Relaxed structures from a DFT study of gaseous GaCl3(py); name: trichloro(pyridine)gallium

They can include metastable forms and fragments. An ion may have rearranged or come apart. Learned potentials proposed many of the starting structures.

The neutral form of GaCl3(py) (5 C, 3 Cl, 1 Ga, 5 H and 1 N atoms, singlet), relaxed in ωB97X-D3(BJ):
15
pbc="F F F"
Ga -0.671 0.049 -2.462
Cl -0.651 -2.055 -2.924
Cl -2.615 0.981 -2.458
Cl 0.93 1.176 -3.365
C -1.08 0.175 0.465
C -0.744 0.113 1.812
C 0.593 -0.074 2.162
C 1.55 -0.191 1.153
C 1.137 -0.117 -0.17
N -0.151 0.062 -0.493
H -2.106 0.326 0.121
H -1.524 0.21 2.569
H 0.888 -0.127 3.213
H 2.608 -0.336 1.384
H 1.837 -0.192 -1.006

The cation of GaCl3(py) (5 C, 3 Cl, 1 Ga, 5 H and 1 N atoms, charge +1, doublet), relaxed in ωB97X-D3(BJ):
15
pbc="F F F"
Ga -0.828 -0.074 -2.291
Cl 0.192 -1.786 -3.294
Cl -2.859 0.356 -2.525
Cl 0.771 0.784 -3.589
C -1.112 0.318 0.531
C -0.726 0.383 1.861
C 0.603 0.113 2.191
C 1.51 -0.212 1.178
C 1.061 -0.259 -0.13
N -0.227 0.002 -0.437
H -2.137 0.516 0.21
H -1.463 0.641 2.624
H 0.933 0.156 3.233
H 2.558 -0.428 1.398
H 1.725 -0.509 -0.961

The anion of GaCl3(py) (5 C, 3 Cl, 1 Ga, 5 H and 1 N atoms, charge -1, doublet), relaxed in ωB97X-D3(BJ):
15
pbc="F F F"
Ga -0.609 -0.8 -2.227
Cl -0.623 -2.998 -2.202
Cl -2.617 -0.079 -2.743
Cl 0.886 -0.122 -3.685
C -1.107 0.157 0.454
C -0.783 0.547 1.725
C 0.579 0.708 2.12
C 1.559 0.441 1.117
C 1.191 0.054 -0.142
N -0.142 -0.101 -0.517
H -2.142 0.039 0.129
H -1.597 0.737 2.432
H 0.855 1.017 3.13
H 2.626 0.546 1.336
H 1.925 -0.144 -0.926

The neutral form of GaCl2(py) (5 C, 2 Cl, 1 Ga, 5 H and 1 N atoms, doublet), relaxed in ωB97X-D3(BJ):
14
pbc="F F F"
Ga -2.838 -0.014 0.176
Cl -3.192 1.974 -0.699
Cl -2.99 -0.079 2.37
C -0.14 0.543 -1.026
C 1.234 0.471 -1.214
C 1.999 -0.258 -0.303
C 1.361 -0.886 0.767
C -0.018 -0.766 0.886
N -0.743 -0.067 0.003
H -0.794 1.111 -1.693
H 1.693 0.984 -2.062
H 3.083 -0.333 -0.423
H 1.921 -1.46 1.508
H -0.576 -1.22 1.709

The cation of GaCl2(py) (5 C, 2 Cl, 1 Ga, 5 H and 1 N atoms, charge +1, singlet), relaxed in ωB97X-D3(BJ):
14
pbc="F F F"
Ga -2.55 0.541 0.465
Cl -3.369 -0.609 1.988
Cl -3.308 2.027 -0.773
C -0.019 0.811 -0.849
C 1.314 0.549 -1.118
C 1.978 -0.421 -0.362
C 1.286 -1.101 0.644
C -0.047 -0.796 0.863
N -0.678 0.145 0.126
H -0.592 1.556 -1.405
H 1.822 1.1 -1.912
H 3.03 -0.645 -0.556
H 1.772 -1.863 1.256
H -0.641 -1.295 1.632

The anion of GaCl2(py) (5 C, 2 Cl, 1 Ga, 5 H and 1 N atoms, charge -1, singlet), relaxed in ωB97X-D3(BJ):
14
pbc="F F F"
Ga 2.442 -3 -2.926
Cl 1.586 -3.279 -0.728
Cl 1.781 -0.739 -3.237
C -1.038 0.321 1.96
C -0.319 -0.533 1.122
C 0.091 -0.059 -0.124
C -0.242 1.251 -0.47
C -0.965 2.022 0.442
N -1.363 1.577 1.638
H -1.374 -0.023 2.946
H -0.075 -1.555 1.425
H 0.655 -0.697 -0.81
H 0.062 1.659 -1.438
H -1.241 3.056 0.198
